Relaxed crystal structures

CsClO2 (Cmcm), relaxed in r2SCAN+rVV10:
{"group": "Cmcm", "cell": {"a": 6.539, "b": 6.432, "c": 8.363}, "sites": [["Cs", "4a", 0, 0, 0], ["Cl", "4c", 0, 0.4744, 0.25], ["O", "8g", 0.1955, 0.3324, 0.25]]}

Ca(ClO2)2 (C2/m), relaxed in r2SCAN+rVV10:
{"group": "C2/m", "cell": {"a": 8.466, "b": 3.785, "c": 7.166, "beta": 100.77}, "sites": [["Ca", "2a", 0, 0, 0], ["Cl", "4i", 0.3428, 0, 0.3211], ["O", "4i", 0.3778, 0, 0.109], ["O", "4i", 0.1574, 0, 0.308]]}

Be2(BO3)(ClO2) (C2), relaxed in r2SCAN+rVV10:
{"group": "C2", "cell": {"a": 7.691, "b": 4.43, "c": 7.183, "beta": 127.21}, "sites": [["Be", "4c", 0.3859, 0, 0.0894], ["B", "2a", 0, -0.0021, 0], ["Cl", "2b", 0, 0.7185, 0.5], ["O", "2a", 0, 0.3071, 0], ["O", "4c", 0.1598, 0.8442, 0.0094], ["O", "4c", 0.5698, 0.0101, 0.3766]]}

TaO2(ClO2) (C2), relaxed in r2SCAN+rVV10:
{"group": "C2", "cell": {"a": 5.405, "b": 5.425, "c": 6.303, "beta": 101.55}, "sites": [["Ta", "2a", 0, 0.01, 0], ["Cl", "2b", 0, 0.1833, 0.5], ["O", "4c", 0.2405, 0.2567, -0.0466], ["O", "4c", 0.1059, 0.0076, 0.3388]]}

TaO2(ClO2) (P2), relaxed in r2SCAN+rVV10:
{"group": "P2", "cell": {"a": 3.858, "b": 3.883, "c": 6.183, "beta": 104.95}, "sites": [["Ta", "1a", 0, 0, 0], ["O", "1a", 0, 0.5212, 0], ["O", "1c", 0.5, 0.0306, 0], ["Cl", "1b", 0, 0.2651, 0.5], ["O", "2e", 0.1634, 0.019, 0.3491]]}

NbO2(ClO2) (Cc), relaxed in r2SCAN+rVV10:
{"group": "Cc", "cell": {"a": 3.789, "b": 11.908, "c": 7.572, "beta": 89.34}, "sites": [["Nb", "4a", 0.956, 0.9728, 0.992], ["Cl", "4a", 0.6995, 0.2177, 0.1198], ["O", "4a", 0.9672, 0.0246, 0.2496], ["O", "4a", 0.8687, 0.1473, 0.9607], ["O", "4a", 0.4181, 0.298, 0.0357], ["O", "4a", 0.4499, 0.9483, 0.0176]]}

NbO2(ClO2) (Pnc2), relaxed in r2SCAN+rVV10:
{"group": "Pnc2", "cell": {"a": 6.083, "b": 5.216, "c": 5.553}, "sites": [["Nb", "2a", 0, 0, 0.975], ["Cl", "2b", 0.5, 0, 0.1873], ["O", "4c", 0.9323, 0.2431, 0.2667], ["O", "4c", 0.3255, 0.1366, 0.0191]]}

NbO2(ClO2) (Pc), relaxed in r2SCAN+rVV10:
{"group": "Pc", "cell": {"a": 6.083, "b": 5.178, "c": 5.509, "beta": 87.85}, "sites": [["Nb", "2a", 0, 0.2556, 0.977], ["Cl", "2a", 0.4969, 0.251, 0.1916], ["O", "2a", 0.932, 0.4585, 0.3021], ["O", "2a", 0.0679, 0.971, 0.234], ["O", "2a", 0.325, 0.3865, 0.025], ["O", "2a", 0.6743, 0.1129, 0.0184]]}

NbWO5(ClO2) (P1), relaxed in r2SCAN+rVV10:
{"group": "P1", "cell": {"a": 3.768, "b": 3.839, "c": 10.054, "alpha": 87.36, "beta": 99.16, "gamma": 89.94}, "sites": [["Nb", "1a", 0.021, 0.974, 0], ["W", "1a", 0.8736, 0.9493, 0.6116], ["Cl", "1a", 0.9352, 0.2408, 0.2982], ["O", "1a", 0.5138, 0.0353, 0.9727], ["O", "1a", 0.0458, 0.5029, 0.032], ["O", "1a", 0.0921, -0.0406, 0.2127], ["O", "1a", 0.7314, 0.0223, 0.3981], ["O", "1a", 0.3447, -0.0014, 0.5878], ["O", "1a", 0.8456, 0.4904, 0.5947], ["O", "1a", 0.9339, -0.0301, 0.7889]]}

NbMoO5(ClO2) (P1), relaxed in r2SCAN+rVV10:
{"group": "P1", "cell": {"a": 3.8, "b": 3.874, "c": 9.981, "alpha": 87.33, "beta": 99.28, "gamma": 89.95}, "sites": [["Nb", "1a", 0.028, 0.97, 0], ["Mo", "1a", 0.9174, 0.9392, 0.6115], ["Cl", "1a", 0.9441, 0.2459, 0.2968], ["O", "1a", 0.5268, 0.0303, 0.9768], ["O", "1a", 0.0547, 0.5037, 0.0285], ["O", "1a", 0.1049, 0.963, 0.214], ["O", "1a", 0.739, 0.0395, 0.3987], ["O", "1a", 0.3631, 0.9983, 0.5869], ["O", "1a", 0.8684, 0.4966, 0.5954], ["O", "1a", 0.9496, 0.9801, 0.7879]]}

TaO2(ClO2) (Pc), relaxed in r2SCAN+rVV10:
{"group": "Pc", "cell": {"a": 6.103, "b": 5.17, "c": 5.461, "beta": 87.98}, "sites": [["Ta", "2a", 0, 0.2528, 0.992], ["Cl", "2a", 0.4974, 0.2534, 0.1899], ["O", "2a", 0.9342, 0.4608, 0.2986], ["O", "2a", 0.067, 0.9727, 0.2332], ["O", "2a", 0.3241, 0.383, 0.0189], ["O", "2a", 0.6755, 0.1167, 0.0153]]}

TaO2(ClO2) (P21), relaxed in PBEsol:
{"group": "P2_1", "cell": {"a": 3.815, "b": 7.574, "c": 6.253, "beta": 104.09}, "sites": [["Ta", "2a", -0.0355, 0, 0.4497], ["Cl", "2a", 0.0081, 0.1206, 0.9483], ["O", "2a", 0.0173, 0.2485, 0.5403], ["O", "2a", 0.0674, 0.9615, 0.7917], ["O", "2a", 0.2143, 0.5397, 0.892], ["O", "2a", 0.4455, 0.009, 0.4008]]}

TaO2(ClO2) (P321), relaxed in r2SCAN+rVV10:
{"group": "P321", "cell": {"a": 7.423, "c": 6.275}, "sites": [["Ta", "3e", 0.5223, 0, 0], ["Cl", "3f", 0.3903, 0, 0.5], ["O", "6g", 0.4227, 0.2034, 0.9559], ["O", "6g", 0.5608, 0.0809, 0.3206]]}

TaO2(ClO2) (Cc), relaxed in r2SCAN+rVV10:
{"group": "Cc", "cell": {"a": 3.802, "b": 11.843, "c": 7.53, "beta": 89.31}, "sites": [["Ta", "4a", 0.953, 0.9731, 0.001], ["Cl", "4a", 0.7087, 0.2188, 0.1241], ["O", "4a", 0.9743, 0.0216, 0.2492], ["O", "4a", 0.8746, 0.1476, 0.9629], ["O", "4a", 0.4229, 0.2981, 0.0395], ["O", "4a", 0.4553, 0.947, 0.0113]]}
